Relaxed surfaces of Hf16C5N3 (R-3m)

Miller indices refer to the conventional cell with roughly a = 6.4 Å, c = 31.6 Å. A slab's termination, or an adsorbate's site, needn't be the most stable one. Unless it was free, the lattice is the bulk crystal's, which may come from another functional.

A (10-14) slab (10 C, 32 Hf and 6 N atoms, net moment 2.5 μB), relaxed in r2SCAN with the first 24 atoms held:
48
Lattice="6.48 0 0 0 12.9584 0 0 0 21.966" pbc="T T F"
N 1.64 4.852 6.199
N 4.84 4.852 6.199
C 1.612 11.319 6.202
C 4.868 11.319 6.202
Hf 3.24 3.344 6.382
Hf 0 3.388 6.404
Hf 3.24 6.374 6.42
Hf 0 9.77 6.425
Hf 3.24 9.775 6.373
Hf 0 12.836 6.374
Hf 3.24 12.862 6.364
Hf 0 6.405 6.467
Hf 1.676 1.623 8.629
Hf 4.804 1.623 8.629
C 3.24 3.266 8.573
Hf 1.664 4.872 8.551
Hf 4.816 4.872 8.551
N 3.24 6.478 8.593
Hf 1.664 8.083 8.634
Hf 4.816 8.083 8.634
C 3.24 9.689 8.613
Hf 1.676 11.332 8.557
Hf 4.804 11.332 8.557
C 3.24 12.957 8.593
Hf 3.24 6.545 10.848
N 1.606 8.087 10.85
N 4.874 8.087 10.85
Hf 0 0.03 10.931
Hf 3.24 0.069 10.871
C 1.609 1.625 10.883
C 4.871 1.625 10.883
Hf 0 3.216 10.932
Hf 3.24 3.189 10.86
Hf 0 6.495 10.914
Hf 3.24 9.635 10.871
Hf 0 9.676 10.9
Hf 1.532 1.615 13.112
Hf 4.948 1.615 13.112
Hf 1.524 4.874 13.08
Hf 4.956 4.874 13.08
Hf 1.531 8.118 13.055
Hf 4.949 8.118 13.055
Hf 1.517 11.315 13.052
Hf 4.963 11.315 13.052
N 0 9.699 13.243
C 0 3.253 13.288
C 0 6.519 13.27
C 0 12.925 13.287

A (10-14) slab (10 C, 32 Hf and 6 N atoms, net moment 2.3 μB), relaxed in r2SCAN with the first 24 atoms held:
48
Lattice="6.48 0 0 0 12.9584 0 0 0 21.966" pbc="T T F"
C 0 3.256 6.194
C 0 6.515 6.201
N 0 9.701 6.2
C 0 12.926 6.183
Hf 1.533 1.617 6.357
Hf 4.947 1.617 6.357
Hf 1.525 4.873 6.406
Hf 4.955 4.873 6.406
Hf 1.532 8.116 6.387
Hf 4.948 8.116 6.387
Hf 1.519 11.318 6.408
Hf 4.961 11.318 6.408
Hf 0 0.05 8.54
Hf 0 3.19 8.548
Hf 0 9.644 8.53
Hf 3.24 0.047 8.617
C 1.62 1.619 8.582
C 4.86 1.619 8.582
Hf 3.24 3.187 8.625
Hf 0 6.537 8.562
Hf 3.24 6.551 8.634
N 1.62 8.098 8.582
N 4.86 8.098 8.582
Hf 3.24 9.659 8.603
N 3.24 6.481 10.817
C 3.24 9.71 10.841
Hf 1.686 1.618 10.866
Hf 4.794 1.618 10.866
C 3.24 3.27 10.863
Hf 1.637 4.879 10.883
Hf 4.843 4.879 10.883
Hf 1.666 8.094 10.851
Hf 4.814 8.094 10.851
Hf 1.651 11.326 10.925
Hf 4.829 11.326 10.925
C 3.24 12.939 10.882
Hf 0 6.408 12.985
Hf 3.24 6.377 13.005
Hf 0 3.393 13.053
Hf 3.24 3.354 13.058
Hf 0 9.768 13.06
Hf 3.24 9.771 13.092
Hf 0 12.831 13.111
Hf 3.24 12.859 13.11
N 1.64 4.857 13.243
N 4.84 4.857 13.243
C 1.614 11.316 13.28
C 4.866 11.316 13.28

A (10-14) slab with H added as an adsorbate (10 C, 1 H, 32 Hf and 6 N atoms, net moment 1.7 μB), relaxed in r2SCAN with the first 24 atoms held:
49
Lattice="6.48 0 0 0 12.9584 0 0 0 21.966" pbc="T T F"
N 1.64 4.852 6.199
N 4.84 4.852 6.199
C 1.612 11.319 6.202
C 4.868 11.319 6.202
Hf 3.24 3.344 6.382
Hf 0 3.388 6.404
Hf 3.24 6.374 6.42
Hf 0 9.77 6.425
Hf 3.24 9.775 6.373
Hf 0 12.836 6.374
Hf 3.24 12.862 6.364
Hf 0 6.405 6.467
Hf 1.676 1.623 8.629
Hf 4.804 1.623 8.629
C 3.24 3.266 8.573
Hf 1.664 4.872 8.551
Hf 4.816 4.872 8.551
N 3.24 6.478 8.593
Hf 1.664 8.083 8.634
Hf 4.816 8.083 8.634
C 3.24 9.689 8.613
Hf 1.676 11.332 8.557
Hf 4.804 11.332 8.557
C 3.24 12.957 8.593
N 1.611 8.091 10.843
N 4.869 8.091 10.843
Hf 0 0.024 10.924
Hf 3.24 0.058 10.866
C 1.612 1.624 10.878
C 4.868 1.624 10.878
Hf 0 3.211 10.926
Hf 3.24 3.195 10.86
Hf 0 6.497 10.911
Hf 3.24 6.539 10.852
Hf 3.24 9.648 10.874
Hf 0 9.686 10.893
Hf 1.519 11.303 13.035
Hf 4.962 11.303 13.036
H 3.238 12.933 13.047
Hf 1.518 1.631 13.11
Hf 4.962 1.631 13.11
Hf 1.527 4.877 13.07
Hf 4.953 4.877 13.07
Hf 1.527 8.123 13.05
Hf 4.953 8.124 13.05
N 0 9.698 13.241
C 0 3.254 13.284
C 0 6.524 13.262
C 0 12.936 13.296

A (10-14) slab with H added as an adsorbate (10 C, 1 H, 32 Hf and 6 N atoms, net moment 1.2 μB), relaxed in r2SCAN with the first 24 atoms held:
49
Lattice="6.48 0 0 0 12.9584 0 0 0 21.966" pbc="T T F"
N 1.64 4.852 6.199
N 4.84 4.852 6.199
C 1.612 11.319 6.202
C 4.868 11.319 6.202
Hf 3.24 3.344 6.382
Hf 0 3.388 6.404
Hf 3.24 6.374 6.42
Hf 0 9.77 6.425
Hf 3.24 9.775 6.373
Hf 0 12.836 6.374
Hf 3.24 12.862 6.364
Hf 0 6.405 6.467
Hf 1.676 1.623 8.629
Hf 4.804 1.623 8.629
C 3.24 3.266 8.573
Hf 1.664 4.872 8.551
Hf 4.816 4.872 8.551
N 3.24 6.478 8.593
Hf 1.664 8.083 8.634
Hf 4.816 8.083 8.634
C 3.24 9.689 8.613
Hf 1.676 11.332 8.557
Hf 4.804 11.332 8.557
C 3.24 12.957 8.593
Hf 3.24 6.547 10.845
N 1.609 8.09 10.847
N 4.871 8.09 10.847
Hf 3.24 0.067 10.864
C 1.604 1.624 10.906
C 4.876 1.624 10.905
Hf 3.24 3.189 10.851
Hf 0 6.497 10.914
Hf 3.24 9.639 10.868
Hf 0 9.677 10.9
Hf 0 0.037 10.96
Hf 0 3.206 10.962
Hf 1.51 11.309 13.048
Hf 4.97 11.309 13.048
Hf 1.515 4.883 13.074
Hf 4.965 4.883 13.074
Hf 1.531 8.119 13.053
Hf 4.95 8.119 13.053
Hf 1.584 1.615 13.173
Hf 4.896 1.615 13.172
N 0 9.695 13.245
C 0 3.253 13.311
C 0 6.526 13.27
C 0 12.928 13.306
H 3.241 1.649 14.386

A (10-14) slab with H added as an adsorbate (10 C, 1 H, 32 Hf and 6 N atoms, net moment 1.7 μB), relaxed in r2SCAN with the first 24 atoms held:
49
Lattice="6.48 0 0 0 12.9584 0 0 0 21.966" pbc="T T F"
C 0 3.256 6.194
C 0 6.515 6.201
N 0 9.701 6.2
C 0 12.926 6.183
Hf 1.533 1.617 6.357
Hf 4.947 1.617 6.357
Hf 1.525 4.873 6.406
Hf 4.955 4.873 6.406
Hf 1.532 8.116 6.387
Hf 4.948 8.116 6.387
Hf 1.519 11.318 6.408
Hf 4.961 11.318 6.408
Hf 0 0.05 8.54
Hf 0 3.19 8.548
Hf 0 9.644 8.53
Hf 3.24 0.047 8.617
C 1.62 1.619 8.582
C 4.86 1.619 8.582
Hf 3.24 3.187 8.625
Hf 0 6.537 8.562
Hf 3.24 6.551 8.634
N 1.62 8.098 8.582
N 4.86 8.098 8.582
Hf 3.24 9.659 8.603
N 3.244 6.479 10.818
C 3.239 9.71 10.84
Hf 1.674 1.617 10.854
Hf 4.804 1.614 10.864
C 3.242 3.262 10.861
Hf 1.64 4.878 10.878
Hf 4.848 4.876 10.879
Hf 1.666 8.093 10.853
Hf 4.817 8.095 10.855
Hf 1.649 11.328 10.925
Hf 4.83 11.327 10.923
C 3.239 12.942 10.877
Hf 6.478 3.37 13.032
Hf 0.006 6.392 12.99
Hf 3.245 6.369 13.001
H 1.666 1.736 13.057
Hf 3.262 3.361 13.063
Hf 0 9.776 13.066
Hf 3.238 9.777 13.092
Hf 6.461 12.843 13.09
Hf 3.257 12.85 13.115
N 1.65 4.841 13.242
N 4.845 4.851 13.239
C 1.615 11.333 13.283
C 4.861 11.317 13.28

A (10-14) slab with N added as an adsorbate (10 C, 32 Hf and 7 N atoms, net moment 1 μB), relaxed in r2SCAN with the first 24 atoms held:
49
Lattice="6.48 0 0 0 12.9584 0 0 0 21.966" pbc="T T F"
N 1.64 4.852 6.199
N 4.84 4.852 6.199
C 1.612 11.319 6.202
C 4.868 11.319 6.202
Hf 3.24 3.344 6.382
Hf 0 3.388 6.404
Hf 3.24 6.374 6.42
Hf 0 9.77 6.425
Hf 3.24 9.775 6.373
Hf 0 12.836 6.374
Hf 3.24 12.862 6.364
Hf 0 6.405 6.467
Hf 1.676 1.623 8.629
Hf 4.804 1.623 8.629
C 3.24 3.266 8.573
Hf 1.664 4.872 8.551
Hf 4.816 4.872 8.551
N 3.24 6.478 8.593
Hf 1.664 8.083 8.634
Hf 4.816 8.083 8.634
C 3.24 9.689 8.613
Hf 1.676 11.332 8.557
Hf 4.804 11.332 8.557
C 3.24 12.957 8.593
Hf 3.24 3.193 10.849
Hf 0 0.025 10.905
Hf 3.24 0.071 10.866
C 1.615 1.623 10.892
C 4.865 1.623 10.892
Hf 0 6.498 10.926
Hf 3.24 6.539 10.855
N 1.607 8.092 10.865
N 4.873 8.092 10.865
Hf 3.24 9.605 10.852
Hf 0 9.68 10.899
Hf 0 3.197 10.955
Hf 1.578 1.544 13.103
Hf 4.902 1.544 13.103
Hf 1.519 4.861 13.1
Hf 4.961 4.861 13.1
Hf 1.521 8.135 13.065
Hf 4.958 8.135 13.065
Hf 1.568 11.395 13.056
Hf 4.912 11.395 13.056
N 0 9.705 13.225
N 3.24 12.875 13.228
C 0 3.263 13.296
C 0 6.523 13.281
C 0 12.935 13.278

A (10-14) slab with N added as an adsorbate (10 C, 32 Hf and 7 N atoms, net moment 1.3 μB), relaxed in r2SCAN with the first 24 atoms held:
49
Lattice="6.48 0 0 0 12.9584 0 0 0 21.966" pbc="T T F"
C 0 3.256 6.194
C 0 6.515 6.201
N 0 9.701 6.2
C 0 12.926 6.183
Hf 1.533 1.617 6.357
Hf 4.947 1.617 6.357
Hf 1.525 4.873 6.406
Hf 4.955 4.873 6.406
Hf 1.532 8.116 6.387
Hf 4.948 8.116 6.387
Hf 1.519 11.318 6.408
Hf 4.961 11.318 6.408
Hf 0 0.05 8.54
Hf 0 3.19 8.548
Hf 0 9.644 8.53
Hf 3.24 0.047 8.617
C 1.62 1.619 8.582
C 4.86 1.619 8.582
Hf 3.24 3.187 8.625
Hf 0 6.537 8.562
Hf 3.24 6.551 8.634
N 1.62 8.098 8.582
N 4.86 8.098 8.582
Hf 3.24 9.659 8.603
Hf 4.776 1.618 10.837
N 3.243 6.472 10.827
Hf 1.677 1.613 10.861
C 3.233 3.263 10.879
Hf 1.633 4.882 10.876
Hf 4.844 4.869 10.888
Hf 1.675 8.092 10.858
Hf 4.813 8.087 10.856
C 3.254 9.712 10.853
Hf 1.658 11.321 10.914
Hf 4.825 11.345 10.936
C 3.233 12.949 10.886
Hf 3.256 6.346 13.012
Hf 6.478 6.366 12.986
Hf 0.071 3.313 13.073
Hf 3.181 3.284 13.062
Hf 0.003 9.811 13.066
Hf 3.251 9.802 13.1
Hf 0.072 12.913 13.124
Hf 3.187 12.926 13.096
N 1.568 1.665 13.238
N 1.645 4.828 13.236
N 4.849 4.824 13.242
C 1.623 11.344 13.276
C 4.878 11.343 13.269
